Relaxed structures: P4/nmm TaMoN(001) on Im-3m W(100)

1 cell of TaMoN(001) on 1 of W(100), with [010] along [001]; the film is strained by +2.8% and +2.8% in the plane and −1.6% along its normal. The learned potential PET-MAD placed the film on the substrate, for up to three pairs of terminations. DFT then relaxed up to 6 Å on each side of the interface, with the rest of the substrate held and the rest of the film rigid, and the same atoms of each slab alone.

The interface (4 Mo, 4 N, 4 Ta and 8 W atoms), relaxed in r2SCAN+rVV10:
20
Lattice="3.1589 0 0 0 3.1589 0 0 0 40.32" pbc="T T F"
W 1.586 1.579 7.083
W 0.002 0.001 8.478
W 1.58 1.579 10.129
W 0 0 11.672
W 1.579 1.581 13.271
W 0 0.003 14.827
W 1.579 1.583 16.445
W 0 0.005 17.935
Ta 1.579 1.589 19.937
N 3.158 0.01 19.979
Mo 3.158 0.012 22.017
Mo 1.579 1.592 23.446
Ta 3.158 0.012 25.272
N 1.578 1.591 25.605
N 3.157 0.012 27.485
Ta 1.578 1.591 27.82
Mo 3.151 0.007 29.639
Mo 1.574 1.587 31.092
Ta 3.155 0.005 32.883
N 1.574 1.585 33.251

The strained slab of P4/nmm TaMoN(001) alone (4 Mo, 4 N and 4 Ta atoms), relaxed in r2SCAN+rVV10:
12
Lattice="3.1589 0 0 0 3.1589 0 0 0 26.88" pbc="T T F"
N 0.003 0.018 6.741
Ta 1.585 1.598 7.118
Mo 0.002 0.018 8.903
Mo 1.582 1.598 10.349
Ta 0.004 0.02 12.165
N 1.583 1.599 12.499
N 0.003 0.02 14.379
Ta 1.583 1.599 14.714
Mo 3.156 0.015 16.533
Mo 1.579 1.594 17.986
Ta 0.001 0.013 19.777
N 1.579 1.593 20.145
